Relaxed surfaces of TaCsF6 (R-3m)

Miller indices refer to the conventional cell with roughly a = 8.0 Å, c = 8.2 Å. A slab's termination, or an adsorbate's site, needn't be the most stable one. Unless it was free, the lattice is the bulk crystal's, which may come from another functional.

A (11-20) slab (3 Cs, 18 F and 3 Ta atoms), relaxed in r2SCAN:
24
Lattice="5.3794 0 0 -1.2779 7.0263 0 0 0 27.0996" pbc="T T F"
F 1.193 0.694 8.211
F 2.908 6.332 8.211
Ta 0 0 9.507
F 4.504 1.703 9.513
F -0.403 5.324 9.513
Cs 2.051 3.513 9.581
F 1.191 0.63 10.871
F 2.911 6.397 10.871
F 3.504 2.945 12.213
F 0.598 4.082 12.213
Cs 2.69 0 13.55
F 0.114 1.763 13.55
Ta -0.639 3.513 13.55
F 3.987 5.263 13.55
F 3.504 2.945 14.887
F 0.598 4.082 14.887
F 1.191 0.63 16.228
F 2.911 6.397 16.228
Cs 2.051 3.513 17.519
Ta 0 0 17.592
F 4.504 1.703 17.586
F -0.403 5.324 17.586
F 1.193 0.694 18.888
F 2.908 6.332 18.888

A (01-12) slab (3 Cs, 18 F and 3 Ta atoms), relaxed in r2SCAN:
24
Lattice="5.3794 0 0 0 8.0467 0 0 0 26.8986" pbc="T T F"
F 4.284 4.023 8.236
F 2.281 2.631 9.421
F 2.281 5.415 9.421
Ta 3.475 4.023 9.934
Cs 0.728 0 10.033
F 4.716 2.694 10.559
F 4.716 5.352 10.559
F 3.551 0 11.681
F 2.713 4.023 11.697
F 1.578 1.328 12.891
F 1.578 6.719 12.891
Ta 2.824 0 13.449
Cs 0.134 4.023 13.449
F 4.07 1.328 14.008
F 4.07 6.719 14.008
F 2.096 0 15.218
F 2.935 4.023 15.202
F 0.931 2.694 16.339
F 0.931 5.352 16.339
Cs 4.919 0 16.866
Ta 2.172 4.023 16.965
F 3.366 2.631 17.477
F 3.366 5.415 17.477
F 1.363 4.023 18.662

A (10-14) slab (6 Cs, 36 F and 6 Ta atoms), relaxed in r2SCAN:
48
Lattice="8.0467 0 0 0 9.6793 0 0 0 28.7271" pbc="T T F"
F 2.659 4.395 8.255
F 5.388 4.395 8.255
F 4.023 6.557 9.168
Cs 4.023 9.554 9.432
Ta 4.023 4.676 9.517
F 4.023 2.813 9.987
F 1.344 0.823 10.227
F 6.703 0.823 10.227
F 0 3.123 10.859
F 2.702 4.939 10.899
F 5.345 4.939 10.899
Ta 0 1.336 11.48
Cs 0 6.137 11.625
F 2.681 7.787 11.895
F 5.366 7.787 11.895
F 0 9.232 12.192
F 4.023 0.302 12.565
F 1.337 1.772 12.771
F 6.709 1.772 12.771
Ta 4.023 8.178 13.192
Cs 4.023 3.291 13.338
F 4.023 6.374 13.804
F 1.331 4.647 14.23
F 6.715 4.647 14.23
F 2.692 8.583 14.497
F 5.355 8.583 14.497
F 0 6.857 14.923
Cs 0 0.26 15.389
Ta 0 5.052 15.535
F 2.686 1.779 15.956
F 5.361 1.779 15.956
F 0 3.249 16.162
F 4.023 3.998 16.536
F 1.342 5.444 16.832
F 6.705 5.444 16.832
Cs 4.023 7.093 17.102
Ta 4.023 2.215 17.247
F 1.321 8.291 17.829
F 6.725 8.291 17.829
F 4.023 0.428 17.868
F 2.679 2.728 18.5
F 5.367 2.728 18.5
F 0 0.738 18.74
Ta 0 8.554 19.21
Cs 0 3.676 19.296
F 0 6.673 19.559
F 1.364 8.835 20.472
F 6.682 8.835 20.472

A (12-32) slab (8 Cs, 48 F and 8 Ta atoms), relaxed in r2SCAN:
64
Lattice="7.1415 0 0 -0.9626 9.6313 0 0 0 35.5231" pbc="T T F"
F 1.381 2.553 8.38
F 3.371 2.053 10.184
Ta 1.526 2.517 10.25
F 1.054 0.671 10.305
F 2.098 4.362 10.276
Cs 1.102 7.32 10.377
F -0.271 3.113 10.465
F 4.039 8.601 10.503
F 1.702 2.505 12.176
F 6.04 8.11 12.263
F 5.776 0.857 12.385
Cs 4.627 3.799 12.413
F 3.636 6.858 12.428
Ta 4.218 8.685 12.392
F 2.394 9.239 12.509
F 0.42 5.408 12.633
F 4.376 8.663 14.294
F 2.419 4.785 14.404
Cs 1.139 0.59 14.513
F 0.004 3.559 14.545
Ta 0.607 5.367 14.535
F 1.217 7.176 14.511
F 5.934 5.936 14.678
F 4.109 1.979 14.806
F 0.784 5.366 16.435
F 6.073 1.421 16.599
F 3.649 0.173 16.716
Ta 4.252 1.983 16.712
F 4.848 3.795 16.697
Cs 3.74 6.803 16.687
F 2.435 2.563 16.803
F -0.419 8.301 16.911
F 4.393 1.973 18.613
F 1.539 7.711 18.72
F 1.288 0.47 18.807
Cs 0.235 3.472 18.836
F 6.268 6.479 18.826
Ta -0.278 8.291 18.811
F 5.043 8.853 18.924
F 3.19 4.908 19.088
F -0.135 8.295 20.717
F 5.182 4.338 20.845
Cs 3.798 0.053 21.01
F 2.757 3.098 21.013
Ta 3.367 4.907 20.988
F 3.971 6.716 20.978
F 1.556 5.489 21.119
F 6.74 1.612 21.229
F 3.554 4.866 22.89
F 1.58 1.036 23.014
Ta 6.898 1.589 23.131
F 0.338 3.416 23.095
Cs 6.489 6.475 23.11
F 5.34 9.417 23.138
F 5.076 2.164 23.26
F 2.272 7.769 23.347
F -0.065 1.674 25.02
Cs 2.872 2.954 25.147
F 4.245 7.161 25.058
F 1.877 5.912 25.247
F 2.92 9.604 25.218
Ta 2.448 7.757 25.273
F 0.603 8.222 25.339
F 2.594 7.722 27.143

A (10-10) slab (5 Cs, 30 F and 5 Ta atoms), relaxed in r2SCAN with the first 14 atoms held:
40
Lattice="8.0467 0 0 0 8.1358 0 0 0 28.758" pbc="T T F"
F 1.336 1.591 12.828
F 6.71 1.591 12.828
F 4.023 4.303 12.836
F 0 3.833 13.599
F 2.687 6.545 13.607
F 5.36 6.545 13.607
Cs 4.023 1.356 14.379
Ta 4.023 5.424 14.379
F 2.687 4.303 15.151
F 5.36 4.303 15.151
F 0 7.015 15.159
F 1.336 1.121 15.93
F 6.71 1.121 15.93
F 4.023 6.545 15.922
F 4.023 6.843 8.243
F 2.706 1.025 8.989
F 5.341 1.025 8.989
Ta 4.023 8.021 9.73
Cs 4.023 3.938 9.823
F 0 1.577 10.535
F 2.675 6.899 10.519
F 5.372 6.899 10.519
F 4.023 0.972 11.313
F 1.334 3.836 11.269
F 6.712 3.836 11.269
Ta 0 2.703 12.048
Cs 0 6.801 12.073
Ta 0 0.009 16.71
Cs 0 4.047 16.685
F 4.023 1.74 17.445
F 1.334 7.012 17.489
F 6.712 7.012 17.489
F 0 1.135 18.223
F 2.675 3.949 18.239
F 5.372 3.949 18.239
Cs 4.023 6.909 18.935
Ta 4.023 2.827 19.028
F 2.706 1.687 19.769
F 5.341 1.687 19.769
F 4.023 4.004 20.515

A (0001) slab (8 Cs, 48 F and 8 Ta atoms), relaxed in r2SCAN:
64
Lattice="8.0467 0 0 0 13.9374 0 0 0 27.2277" pbc="T T F"
Cs 0 0.031 8.147
F 4.023 10.491 8.104
F 1.365 5.189 8.5
F 6.682 5.189 8.5
F 2.674 12.802 8.464
F 5.373 12.802 8.464
F 0 2.864 8.67
Ta 4.023 11.827 9.423
Ta 0 4.542 9.617
F 2.674 10.933 10.425
F 5.373 10.933 10.425
F 0 6.142 10.657
F 1.318 3.82 10.828
F 6.729 3.82 10.828
F 4.023 13.215 10.754
F 1.333 0.768 10.917
F 6.714 0.768 10.917
Cs 0 9.22 10.92
F 0 12.408 10.927
Cs 4.023 2.415 11.119
F 4.023 5.425 11.242
F 2.659 7.796 11.295
F 5.387 7.796 11.295
Ta 0 0.012 12.062
Ta 4.023 6.979 12.326
F 0 1.563 13.164
F 1.34 13.187 13.177
F 6.707 13.187 13.177
F 2.705 6.186 13.476
F 5.342 6.186 13.476
F 4.023 8.482 13.522
Cs 4.023 11.55 13.564
Cs 0 4.71 13.664
F 0 7.778 13.706
F 1.318 10.074 13.751
F 6.728 10.074 13.751
F 4.023 0.76 14.064
F 2.684 3.074 14.051
F 5.363 3.074 14.051
Ta 0 9.281 14.902
Ta 4.023 2.31 15.166
F 1.364 8.464 15.933
F 6.683 8.464 15.933
F 0 10.835 15.985
Cs 0 13.846 16.109
F 2.69 1.555 16.31
F 5.356 1.555 16.31
F 4.023 3.852 16.301
Cs 4.023 7.04 16.307
F 2.705 12.441 16.4
F 5.342 12.441 16.4
F 0 3.046 16.473
F 4.023 10.118 16.57
F 1.349 5.328 16.802
F 6.698 5.328 16.802
Ta 4.023 11.719 17.611
Ta 0 4.433 17.804
F 4.023 13.396 18.557
F 2.658 11.071 18.727
F 5.389 11.071 18.727
F 1.349 3.458 18.763
F 6.697 3.458 18.763
Cs 4.023 2.292 19.081
F 0 5.769 19.124
